Relaxed structures from a DFT study of Mn substituting for Ir at the Σ3 (112)[1-10] symmetric tilt grain boundary in CsCl-type IrAl

They can include metastable forms and reference structures, such as a clean host or a free molecule. Learned potentials proposed many of the starting structures, and made any amorphous part.

A periodic cell (Al80Ir79Mn, net moment 4.5 μB), relaxed in r2SCAN with the first 24 atoms held:
160
Lattice="8.4672 5.1851 0 -8.4672 5.1851 0 0 0 24.7844" pbc="T T T"
Ir -2.117 1.778 0
Ir 2.117 1.778 0
Al -6.35 4.373 0
Al -2.117 4.373 0
Al 2.117 4.373 0
Al 6.35 4.373 0
Ir -2.117 6.963 0
Ir 2.117 6.963 0
Al 0 0.901 1.334
Al -4.234 6.087 1.334
Al 0 6.087 1.334
Al 4.234 6.087 1.334
Ir -4.233 3.48 1.367
Ir 0 3.48 1.367
Ir 4.233 3.48 1.367
Ir 0 8.665 1.367
Al 0 0.901 23.45
Ir -4.233 3.48 23.418
Ir 0 3.48 23.418
Ir 4.233 3.48 23.418
Al -4.234 6.087 23.45
Al 0 6.087 23.45
Al 4.234 6.087 23.45
Ir 0 8.665 23.418
Al -2.116 2.601 2.494
Al 2.117 2.6 2.494
Ir -6.351 5.201 2.524
Ir -2.117 5.201 2.524
Ir 2.116 5.2 2.524
Ir 6.35 5.2 2.525
Al -2.117 7.786 2.494
Al 2.117 7.786 2.493
Al -4.234 4.331 3.744
Al -0.001 4.33 3.746
Al 4.233 4.331 3.745
Al 0 9.516 3.746
Ir 0.001 1.734 3.777
Ir -4.234 6.92 3.779
Ir -0.001 6.919 3.777
Ir 4.233 6.92 3.775
Ir -2.116 3.459 4.977
Ir 2.118 3.459 4.98
Al -6.35 6.048 4.966
Al -2.117 6.048 4.966
Al 2.117 6.049 4.965
Al 6.351 6.049 4.965
Ir -2.118 8.644 4.98
Ir 2.115 8.644 4.978
Al 0.002 2.589 6.194
Al 4.234 2.595 6.207
Ir -4.233 5.18 6.192
Ir 0 5.183 6.196
Ir 4.234 5.181 6.196
Al -0.001 7.774 6.195
Al 4.234 7.774 6.192
Ir 0.001 10.369 6.197
Ir -2.116 1.722 7.413
Ir 2.123 1.719 7.415
Al -6.35 4.32 7.433
Al -2.117 4.32 7.432
Al 2.124 4.317 7.428
Al 6.344 4.317 7.428
Ir -2.121 6.904 7.415
Ir 2.118 6.907 7.413
Al 0.012 0.845 8.648
Ir -4.232 3.446 8.608
Ir -0.003 3.448 8.607
Al -4.233 6.035 8.636
Al -0.009 6.03 8.647
Al 4.235 6.033 8.637
Ir 0.004 8.633 8.607
Ir 4.235 3.429 8.666
Al -2.111 2.59 9.894
Al 2.085 2.598 9.884
Ir -6.305 5.194 9.897
Ir -2.16 5.197 9.897
Ir 2.109 5.174 9.862
Ir 6.361 5.175 9.862
Al -2.084 7.784 9.884
Al 2.113 7.774 9.893
Ir -0.005 1.702 11.017
Al -4.235 4.227 11.05
Ir 0.006 6.887 11.017
Ir 4.234 6.885 11.015
Al -0.011 4.284 11.052
Al 4.234 4.35 11.06
Mn -4.233 6.927 11.133
Al 0.009 9.469 11.052
Ir -2.117 3.394 12.394
Ir 2.096 3.406 12.368
Al -6.41 5.981 12.428
Al -2.054 5.983 12.428
Al 2.112 5.991 12.395
Al 6.358 5.992 12.396
Ir -2.105 8.593 12.369
Ir 2.102 8.578 12.394
Al 4.235 4.242 13.718
Al -4.234 4.279 13.711
Al 0.003 4.285 13.729
Ir -4.233 6.837 13.721
Al -0.004 9.471 13.729
Ir -0.005 1.714 13.769
Ir 0.009 6.898 13.769
Ir 4.236 6.879 13.757
Al -2.124 2.581 14.892
Al 2.128 2.583 14.871
Ir -6.35 5.166 14.923
Ir -2.115 5.167 14.923
Ir 2.121 5.164 14.915
Ir 6.349 5.164 14.917
Al -2.126 7.768 14.871
Al 2.127 7.766 14.891
Al -0.003 0.852 16.14
Al -4.232 6.04 16.138
Al 0.006 6.037 16.14
Al 4.235 6.037 16.138
Ir 0.002 3.448 16.171
Ir 4.235 3.449 16.165
Ir -4.232 3.45 16.169
Ir 0.001 8.633 16.171
Ir -2.116 1.725 17.373
Ir 2.118 1.724 17.368
Al -6.352 4.318 17.362
Al -2.114 4.319 17.362
Al 2.119 4.319 17.357
Al 6.35 4.319 17.357
Ir -2.115 6.909 17.368
Ir 2.119 6.909 17.372
Al -4.233 2.593 18.59
Al 0.001 2.592 18.588
Al 4.234 2.593 18.586
Ir -4.233 5.185 18.588
Ir 0.002 5.184 18.589
Ir 4.234 5.186 18.591
Ir 8.467 5.184 18.589
Al 0 7.777 18.588
Ir -2.117 3.462 19.809
Ir 2.117 3.461 19.807
Al -6.35 6.05 19.817
Al -2.116 6.051 19.817
Al 2.118 6.051 19.819
Al 6.35 6.051 19.82
Ir -2.117 8.646 19.807
Ir 2.117 8.647 19.808
Ir 0 1.735 21.007
Al -4.234 4.332 21.04
Al 0 4.331 21.04
Al 4.233 4.332 21.04
Ir -4.234 6.921 21.006
Ir 0 6.92 21.007
Ir 4.234 6.922 21.009
Al 0 9.516 21.039
Al -2.116 2.602 22.291
Al 2.117 2.602 22.291
Ir -6.35 5.202 22.261
Ir -2.117 5.202 22.261
Ir 2.117 5.202 22.261
Ir 6.351 5.201 22.261
Al -2.117 7.787 22.29
Al 2.117 7.787 22.291

A periodic cell (Al80Ir79Mn), relaxed in r2SCAN with the first 24 atoms held:
160
Lattice="8.4672 5.1851 0 -8.4672 5.1851 0 0 0 24.7844" pbc="T T T"
Ir -2.117 1.778 0
Ir 2.117 1.778 0
Al -6.35 4.373 0
Al -2.117 4.373 0
Al 2.117 4.373 0
Al 6.35 4.373 0
Ir -2.117 6.963 0
Ir 2.117 6.963 0
Al 0 0.901 1.334
Al -4.234 6.087 1.334
Al 0 6.087 1.334
Al 4.234 6.087 1.334
Ir -4.233 3.48 1.367
Ir 0 3.48 1.367
Ir 4.233 3.48 1.367
Ir 0 8.665 1.367
Al 0 0.901 23.45
Ir -4.233 3.48 23.418
Ir 0 3.48 23.418
Ir 4.233 3.48 23.418
Al -4.234 6.087 23.45
Al 0 6.087 23.45
Al 4.234 6.087 23.45
Ir 0 8.665 23.418
Al -2.117 2.601 2.497
Al 2.116 2.599 2.498
Ir -6.352 5.198 2.526
Ir -2.118 5.202 2.522
Ir 2.117 5.198 2.525
Ir 6.349 5.199 2.526
Al -2.117 7.787 2.505
Al 2.117 7.783 2.498
Al -4.234 4.329 3.748
Al -0.001 4.329 3.748
Ir -0.002 1.732 3.775
Al 4.235 4.327 3.754
Ir -4.237 6.917 3.78
Ir 0.001 6.917 3.779
Ir 4.234 6.917 3.776
Al -0.004 9.512 3.754
Ir -2.117 3.463 4.971
Ir 2.113 3.453 4.978
Al -6.356 6.043 4.974
Al -2.117 6.049 4.971
Al 2.121 6.043 4.974
Al 6.35 6.045 4.975
Ir -2.118 8.643 4.992
Ir 2.119 8.638 4.978
Al -0.005 2.583 6.201
Ir -4.237 5.178 6.196
Ir 0.003 5.178 6.196
Ir 4.234 5.174 6.197
Al -4.239 7.77 6.206
Al 0.005 7.769 6.206
Al 4.238 7.768 6.201
Ir -0.001 10.359 6.197
Ir -2.117 1.727 7.404
Ir 2.099 1.708 7.418
Al -6.354 4.309 7.431
Al -2.117 4.314 7.43
Al 2.12 4.309 7.432
Ir -2.116 6.9 7.411
Ir 2.134 6.893 7.418
Al 6.35 4.338 7.499
Ir -4.235 3.447 8.617
Ir 0.002 3.447 8.617
Ir 4.224 3.433 8.615
Al -4.237 6.035 8.648
Al 0.004 6.035 8.648
Ir 0.01 8.619 8.614
Al -0.062 0.827 8.68
Al 4.296 6.012 8.681
Al -2.117 2.521 9.893
Al 2.12 2.587 9.895
Ir -6.354 5.173 9.868
Ir -2.116 5.171 9.865
Ir 2.122 5.174 9.87
Mn 6.351 5.175 9.877
Al -2.117 7.828 9.889
Al 2.113 7.772 9.895
Ir 0.011 1.724 11.036
Al -4.236 4.292 11.049
Al 0 4.292 11.049
Al 4.291 4.314 11.022
Ir -4.232 6.892 11.028
Ir -0.002 6.892 11.028
Ir 4.222 6.91 11.037
Al -0.06 9.499 11.023
Al 6.351 5.977 12.313
Ir -2.124 3.411 12.394
Ir 2.13 3.413 12.39
Al -6.347 6.002 12.382
Al -2.117 5.994 12.38
Al 2.113 6.002 12.382
Ir -2.123 8.58 12.397
Ir 2.089 8.598 12.39
Ir -0.002 1.711 13.747
Al -4.238 4.287 13.715
Al 0.003 4.288 13.715
Al 4.242 4.289 13.705
Ir 4.237 6.895 13.747
Al -0.01 9.475 13.705
Ir -4.227 6.895 13.755
Ir -0.005 6.895 13.756
Al -2.116 2.588 14.874
Al 2.117 2.588 14.874
Ir -6.354 5.175 14.909
Ir -2.116 5.172 14.914
Ir 2.121 5.175 14.909
Ir 6.351 5.179 14.905
Al -2.116 7.774 14.89
Al 2.119 7.773 14.874
Al 0 0.857 16.129
Al -4.234 6.04 16.131
Al 0.002 6.041 16.131
Al 4.236 6.042 16.129
Ir -4.233 3.452 16.163
Ir 0.001 3.452 16.163
Ir 4.234 3.453 16.162
Ir 0 8.638 16.163
Al 6.351 4.324 17.348
Ir -2.116 1.727 17.364
Ir 2.117 1.727 17.364
Al -6.35 4.323 17.351
Al -2.116 4.322 17.352
Al 2.117 4.323 17.351
Ir -2.116 6.912 17.367
Ir 2.118 6.913 17.364
Ir 0 0.002 18.582
Al -4.233 2.595 18.583
Al 0 2.595 18.583
Al 4.234 2.595 18.583
Ir -4.234 5.188 18.584
Ir 0.001 5.187 18.584
Ir 4.234 5.188 18.582
Al 0 7.78 18.583
Ir -2.117 3.463 19.803
Ir 2.117 3.463 19.802
Al -6.351 6.052 19.813
Al -2.117 6.052 19.815
Al 2.117 6.052 19.813
Al 6.35 6.052 19.813
Ir -2.117 8.648 19.802
Ir 2.116 8.648 19.802
Ir 0 1.736 21.004
Al -4.234 4.332 21.036
Al 0 4.332 21.036
Al 4.233 4.332 21.036
Ir -4.234 6.921 21.004
Ir 0 6.921 21.004
Ir 4.234 6.921 21.004
Al -0.001 9.517 21.036
Al -2.116 2.602 22.289
Al 2.117 2.602 22.288
Ir -6.35 5.201 22.258
Ir -2.117 5.202 22.259
Ir 2.117 5.202 22.258
Ir 6.35 5.202 22.258
Al -2.117 7.787 22.288
Al 2.117 7.787 22.288

A periodic cell (Al80Ir79Mn, net moment 2.4 μB), relaxed in r2SCAN with the first 24 atoms held:
160
Lattice="8.4672 5.1851 0 -8.4672 5.1851 0 0 0 24.7844" pbc="T T T"
Ir -2.117 1.778 0
Ir 2.117 1.778 0
Al -6.35 4.373 0
Al -2.117 4.373 0
Al 2.117 4.373 0
Al 6.35 4.373 0
Ir -2.117 6.963 0
Ir 2.117 6.963 0
Al 0 0.901 1.334
Al -4.234 6.087 1.334
Al 0 6.087 1.334
Al 4.234 6.087 1.334
Ir -4.233 3.48 1.367
Ir 0 3.48 1.367
Ir 4.233 3.48 1.367
Ir 0 8.665 1.367
Al 0 0.901 23.45
Ir -4.233 3.48 23.418
Ir 0 3.48 23.418
Ir 4.233 3.48 23.418
Al -4.234 6.087 23.45
Al 0 6.087 23.45
Al 4.234 6.087 23.45
Ir 0 8.665 23.418
Al -2.116 2.601 2.493
Al 2.117 2.601 2.494
Ir -6.351 5.201 2.523
Ir -2.117 5.203 2.52
Ir 2.117 5.201 2.523
Ir 6.35 5.202 2.522
Al -2.117 7.787 2.493
Al 2.117 7.786 2.493
Al -4.234 4.332 3.745
Al 0 4.332 3.745
Al 4.233 4.331 3.746
Al -0.001 9.517 3.745
Ir 0 1.735 3.776
Ir -4.234 6.92 3.776
Ir 0 6.92 3.776
Ir 4.233 6.92 3.777
Ir -2.117 3.462 4.971
Ir 2.117 3.46 4.977
Al -6.351 6.049 4.967
Al -2.117 6.048 4.96
Al 2.117 6.049 4.967
Al 6.35 6.05 4.964
Ir -2.117 8.646 4.975
Ir 2.116 8.645 4.977
Al -4.233 2.592 6.195
Al 0 2.592 6.195
Ir -4.235 5.183 6.193
Ir 0.001 5.183 6.194
Ir 4.234 5.184 6.196
Ir 8.467 5.184 6.195
Al -4.234 7.776 6.194
Al 0.001 7.776 6.194
Ir -2.116 1.725 7.407
Ir 2.117 1.722 7.415
Al -6.35 4.319 7.427
Al -2.116 4.315 7.421
Al 2.118 4.319 7.427
Al 6.351 4.324 7.428
Ir -2.116 6.902 7.403
Ir 2.118 6.907 7.415
Al -0.005 0.852 8.649
Ir -4.235 3.445 8.612
Ir 0.003 3.445 8.612
Ir 4.236 3.449 8.606
Al -4.237 6.034 8.648
Al 0.006 6.034 8.648
Al 4.241 6.037 8.65
Ir -0.001 8.633 8.605
Al -2.116 2.573 9.894
Al 2.129 2.576 9.904
Ir -6.355 5.164 9.869
Ir -2.115 5.152 9.855
Ir 2.124 5.165 9.871
Ir 6.352 5.156 9.896
Al -2.117 7.764 9.853
Al 2.106 7.761 9.905
Ir 0.008 1.712 11.027
Ir -4.189 6.912 11.012
Ir -0.046 6.914 11.012
Ir 4.227 6.896 11.027
Al -4.237 4.29 11.054
Al 0.002 4.29 11.054
Al 4.228 4.29 11.059
Al 0.007 9.478 11.056
Ir -2.123 3.381 12.393
Ir 2.088 3.419 12.392
Al -2.118 5.916 12.393
Al -6.31 6.013 12.393
Al 2.078 6.013 12.393
Al 6.35 5.975 12.393
Mn -2.121 8.474 12.393
Ir 2.13 8.605 12.393
Al -4.236 4.288 13.732
Al 0.003 4.288 13.732
Al 4.229 4.288 13.727
Al 0.007 9.476 13.73
Ir 0.009 1.709 13.758
Ir -4.188 6.91 13.774
Ir -0.044 6.912 13.774
Ir 4.227 6.894 13.758
Al -2.116 2.571 14.891
Al 2.129 2.575 14.881
Ir -6.355 5.163 14.917
Ir -2.115 5.15 14.931
Ir 2.124 5.163 14.915
Ir 6.352 5.155 14.889
Al -2.116 7.763 14.932
Al 2.107 7.76 14.881
Al -0.005 0.851 16.136
Al -4.236 6.033 16.138
Al 0.006 6.033 16.137
Al 4.241 6.036 16.136
Ir -4.235 3.444 16.174
Ir 0.003 3.444 16.174
Ir 4.236 3.448 16.18
Ir -0.001 8.632 16.18
Ir -2.116 1.724 17.378
Ir 2.118 1.721 17.37
Al -6.35 4.318 17.358
Al -2.116 4.313 17.365
Al 2.118 4.318 17.358
Al 6.351 4.323 17.358
Ir -2.116 6.901 17.383
Ir 2.118 6.906 17.371
Al 0.001 2.591 18.59
Ir -4.234 5.182 18.592
Ir 0.002 5.182 18.592
Ir 4.235 5.183 18.59
Al -4.234 7.775 18.591
Al 0.001 7.775 18.591
Al 4.234 7.776 18.59
Ir 0 10.368 18.59
Ir -2.117 3.461 19.814
Ir 2.117 3.459 19.808
Al -6.35 6.048 19.818
Al -2.116 6.047 19.824
Al 2.117 6.048 19.818
Al 6.351 6.049 19.82
Ir -2.117 8.645 19.81
Ir 2.117 8.644 19.808
Ir 0.001 1.734 21.008
Al -4.234 4.331 21.04
Al 0 4.33 21.04
Al 4.233 4.33 21.039
Ir -4.234 6.919 21.009
Ir 0.001 6.919 21.009
Ir 4.233 6.919 21.008
Al 0 9.515 21.039
Al -2.116 2.601 22.292
Al 2.117 2.601 22.291
Ir -6.35 5.2 22.261
Ir -2.117 5.202 22.264
Ir 2.117 5.201 22.262
Ir 6.35 5.201 22.262
Al -2.117 7.786 22.291
Al 2.117 7.786 22.291

A slab (Al80Ir79Mn, net moment 4.4 μB), relaxed in r2SCAN with the first 24 atoms held:
160
Lattice="8.4672 5.1851 0 -8.4672 5.1851 0 0 0 36.31" pbc="T T F"
Al -0.002 0.932 17.431
Ir -4.236 3.514 17.407
Ir -0.002 3.514 17.407
Ir 4.231 3.514 17.407
Al -4.236 6.117 17.431
Al -0.002 6.117 17.431
Al 4.231 6.117 17.431
Ir -0.002 8.699 17.407
Ir -2.119 1.817 18.763
Ir 2.114 1.817 18.763
Al -6.353 4.407 18.77
Al -2.119 4.407 18.77
Al 2.114 4.407 18.77
Al 6.348 4.407 18.77
Ir -2.119 7.002 18.763
Ir 2.114 7.002 18.763
Al -0.002 0.924 20.101
Ir -4.236 3.503 20.126
Ir -0.002 3.503 20.126
Ir 4.231 3.503 20.126
Al -4.236 6.109 20.101
Al -0.002 6.109 20.101
Al 4.231 6.109 20.101
Ir -0.002 8.688 20.126
Mn 4.231 2.726 5.291
Al -6.386 5.958 6.483
Al -2.088 5.957 6.483
Al 2.13 5.956 6.476
Al 6.328 5.953 6.475
Ir -2.12 3.37 6.645
Ir 2.127 3.352 6.613
Ir -2.134 8.537 6.612
Ir 2.115 8.554 6.644
Al -4.237 4.284 7.494
Al -0.01 4.314 7.49
Al 0.003 9.498 7.488
Al 4.231 4.329 7.553
Ir 0 1.673 7.682
Ir -4.239 6.816 7.712
Ir 4.231 6.845 7.687
Ir -0.007 6.86 7.684
Al -2.123 2.575 8.92
Al 2.111 2.569 8.922
Al -2.121 7.755 8.921
Al 2.115 7.759 8.92
Ir -6.347 5.173 8.959
Ir -2.131 5.174 8.96
Ir 2.107 5.164 8.953
Ir 6.353 5.165 8.954
Al -0.003 0.876 10.068
Ir 4.228 3.463 10.147
Al -4.238 6.046 10.114
Al -0.005 6.06 10.068
Al 4.23 6.059 10.074
Ir -4.239 3.475 10.158
Ir -0.008 3.477 10.151
Ir -0.003 8.661 10.151
Al -6.356 4.331 11.348
Al -2.119 4.331 11.349
Al 2.113 4.333 11.345
Al 6.346 4.333 11.345
Ir -2.121 1.738 11.37
Ir 2.109 1.739 11.373
Ir -2.119 6.924 11.373
Ir 2.112 6.922 11.37
Ir -0.005 0.03 12.583
Al -4.237 2.618 12.553
Al -0.006 2.621 12.552
Al 4.23 2.619 12.556
Ir -4.238 5.213 12.596
Ir -0.003 5.215 12.584
Ir 4.229 5.213 12.582
Al -0.001 7.806 12.552
Ir -2.121 3.487 13.8
Ir 2.113 3.487 13.796
Al -6.355 6.076 13.804
Al -2.119 6.076 13.804
Al 2.114 6.076 13.801
Al 6.346 6.077 13.801
Ir -2.12 8.672 13.796
Ir 2.113 8.672 13.8
Ir -0.004 1.77 14.998
Al -4.237 4.362 15.022
Al -0.004 4.362 15.017
Al 4.23 4.362 15.018
Ir -4.237 6.955 15
Ir -0.003 6.955 14.998
Ir 4.23 6.954 14.998
Al -0.003 9.548 15.017
Ir -6.353 5.231 16.249
Ir -2.119 5.232 16.25
Ir 2.114 5.231 16.247
Ir 6.348 5.231 16.248
Al -2.12 2.633 16.273
Al 2.114 2.633 16.271
Al -2.119 7.818 16.272
Al 2.114 7.817 16.272
Al -2.119 2.627 21.268
Al 2.115 2.627 21.27
Ir -6.352 5.227 21.28
Ir -2.121 5.228 21.278
Ir 2.114 5.228 21.28
Ir 6.348 5.228 21.28
Al -2.12 7.812 21.269
Al 2.114 7.813 21.268
Ir -0.001 1.756 22.532
Al -4.237 4.356 22.523
Al -0.002 4.351 22.511
Al 4.23 4.354 22.513
Ir -4.237 6.944 22.535
Ir -0.007 6.941 22.532
Ir 4.23 6.944 22.529
Al -0.004 9.536 22.511
Ir -2.119 3.485 23.723
Ir 2.116 3.489 23.728
Al -6.348 6.07 23.747
Al -2.126 6.07 23.747
Al 2.113 6.072 23.747
Al 6.347 6.073 23.747
Ir -2.125 8.674 23.729
Ir 2.11 8.669 23.724
Ir -0.002 0.005 24.939
Ir -0.007 5.19 24.939
Ir 4.23 5.192 24.948
Al -4.237 2.607 24.957
Al 0.005 2.599 24.964
Al 4.229 2.607 24.982
Ir -4.238 5.197 24.954
Al -0.011 7.784 24.964
Ir -2.12 1.741 26.163
Ir 2.127 1.739 26.156
Al -6.349 4.332 26.226
Al -2.125 4.332 26.226
Al 2.124 4.331 26.237
Al 6.336 4.33 26.236
Ir -2.136 6.924 26.156
Ir 2.113 6.926 26.162
Ir 0.001 3.442 27.336
Ir -4.237 3.451 27.328
Ir -0.01 8.626 27.337
Al -0.009 0.846 27.368
Ir 4.23 3.4 27.424
Al 0.002 6.031 27.367
Al 4.23 6.051 27.394
Al -4.236 6.066 27.564
Ir -6.339 5.133 28.61
Ir -2.132 5.133 28.61
Ir 2.106 5.088 28.648
Ir 6.355 5.085 28.645
Al 2.136 2.52 28.736
Al -2.144 7.703 28.736
Al -2.101 2.567 28.797
Al 2.097 7.754 28.798
Ir 0.02 1.633 29.636
Ir -0.024 6.818 29.635
Al -4.235 4.321 29.721
Al 4.231 4.484 29.729
Ir 4.232 6.942 29.662
Al -0.015 4.221 29.814
Al 0.01 9.406 29.812

A slab (Al80Ir79Mn, net moment 4 μB), relaxed in r2SCAN with the first 24 atoms held:
160
Lattice="8.4672 5.1851 0 -8.4672 5.1851 0 0 0 36.31" pbc="T T F"
Al -0.002 0.932 17.431
Ir -4.236 3.514 17.407
Ir -0.002 3.514 17.407
Ir 4.231 3.514 17.407
Al -4.236 6.117 17.431
Al -0.002 6.117 17.431
Al 4.231 6.117 17.431
Ir -0.002 8.699 17.407
Ir -2.119 1.817 18.763
Ir 2.114 1.817 18.763
Al -6.353 4.407 18.77
Al -2.119 4.407 18.77
Al 2.114 4.407 18.77
Al 6.348 4.407 18.77
Ir -2.119 7.002 18.763
Ir 2.114 7.002 18.763
Al -0.002 0.924 20.101
Ir -4.236 3.503 20.126
Ir -0.002 3.503 20.126
Ir 4.231 3.503 20.126
Al -4.236 6.109 20.101
Al -0.002 6.109 20.101
Al 4.231 6.109 20.101
Ir -0.002 8.688 20.126
Al -6.349 5.965 6.5
Al -2.115 5.965 6.5
Al 2.118 5.965 6.5
Al 6.352 5.965 6.5
Ir -2.117 3.369 6.652
Ir 2.117 3.369 6.652
Ir -2.117 8.554 6.653
Ir 2.117 8.554 6.652
Al -4.235 4.298 7.506
Al -0.002 4.298 7.506
Al 4.232 4.298 7.506
Al -0.001 9.483 7.506
Ir 0.001 1.657 7.676
Ir -4.233 6.842 7.676
Ir 0.001 6.842 7.676
Ir 4.235 6.842 7.676
Al -2.119 2.574 8.923
Al 2.115 2.574 8.923
Al -2.119 7.759 8.924
Al 2.115 7.759 8.923
Ir -6.353 5.171 8.963
Ir -2.12 5.171 8.964
Ir 2.114 5.171 8.963
Ir 6.347 5.171 8.963
Al -0.003 0.876 10.071
Al -4.236 6.061 10.071
Al -0.003 6.061 10.071
Al 4.231 6.061 10.071
Ir -4.237 3.474 10.156
Ir -0.003 3.474 10.155
Ir 4.23 3.474 10.155
Ir -0.003 8.659 10.155
Al -6.353 4.332 11.35
Al -2.119 4.332 11.35
Al 2.114 4.332 11.349
Al 6.348 4.332 11.349
Ir -2.12 1.737 11.372
Ir 2.113 1.737 11.372
Ir -2.12 6.922 11.372
Ir 2.113 6.922 11.372
Ir -0.004 0.03 12.587
Al -4.236 2.619 12.554
Al -0.003 2.619 12.554
Al 4.231 2.619 12.553
Ir -4.237 5.215 12.587
Ir -0.004 5.215 12.587
Ir 4.23 5.215 12.587
Al -0.003 7.804 12.553
Ir -2.12 3.487 13.798
Ir 2.114 3.487 13.798
Al -6.353 6.077 13.803
Al -2.12 6.077 13.803
Al 2.114 6.077 13.803
Al 6.347 6.077 13.803
Ir -2.12 8.672 13.798
Ir 2.114 8.672 13.798
Ir -0.003 1.77 14.999
Al -4.236 4.363 15.018
Al -0.003 4.363 15.018
Al 4.231 4.363 15.018
Ir -4.237 6.956 14.999
Ir -0.003 6.955 14.999
Ir 4.231 6.955 14.999
Al -0.003 9.548 15.018
Ir -6.353 5.231 16.248
Ir -2.12 5.231 16.249
Ir 2.114 5.231 16.248
Ir 6.348 5.231 16.249
Al -2.12 2.633 16.272
Al 2.114 2.633 16.272
Al -2.119 7.818 16.272
Al 2.115 7.818 16.272
Al -2.119 2.626 21.267
Al 2.114 2.627 21.27
Ir -6.354 5.227 21.279
Ir -2.119 5.228 21.277
Ir 2.114 5.226 21.282
Ir 6.348 5.226 21.282
Al -2.119 7.812 21.27
Al 2.114 7.811 21.268
Ir -0.004 1.754 22.535
Al -4.237 4.348 22.506
Al -0.003 4.35 22.514
Al 4.23 4.349 22.512
Ir -4.237 6.941 22.537
Ir -0.003 6.939 22.535
Ir 4.231 6.938 22.53
Al -0.004 9.535 22.514
Ir -2.122 3.486 23.721
Ir 2.113 3.485 23.734
Al -6.356 6.069 23.743
Al -2.118 6.069 23.743
Al 2.112 6.07 23.75
Al 6.348 6.07 23.75
Ir -2.121 8.67 23.734
Ir 2.113 8.67 23.723
Ir 0 0.005 24.949
Ir -4.238 5.186 24.934
Ir -0.009 5.191 24.949
Ir 4.23 5.182 24.948
Al -4.237 2.594 24.957
Al -0.008 2.603 24.965
Al 4.229 2.606 24.978
Al 0.001 7.787 24.965
Ir -2.123 1.743 26.162
Ir 2.106 1.739 26.158
Al -6.344 4.334 26.241
Al -2.131 4.335 26.24
Al 2.119 4.331 26.243
Al 6.342 4.331 26.242
Ir -2.116 6.925 26.159
Ir 2.115 6.927 26.162
Ir -4.238 3.428 27.337
Ir -0.032 3.456 27.349
Ir 0.023 8.64 27.349
Al -0.003 0.842 27.397
Ir 4.229 3.367 27.42
Al -4.238 6.008 27.364
Al -0.006 6.028 27.396
Al 4.229 6.004 27.377
Ir 2.112 5.099 28.639
Ir 6.348 5.096 28.637
Al 2.057 2.587 28.719
Ir -6.253 5.172 28.668
Ir -2.222 5.172 28.667
Al -2.067 7.771 28.724
Al -2.116 2.56 28.81
Al 2.111 7.746 28.816
Ir 4.233 6.79 29.646
Ir -0.001 1.658 29.656
Ir -0.005 6.843 29.656
Al -4.237 4.072 29.794
Al -0.039 4.261 29.809
Al 0.03 9.446 29.809
Al 4.232 4.28 29.854
Mn -4.24 6.693 29.903
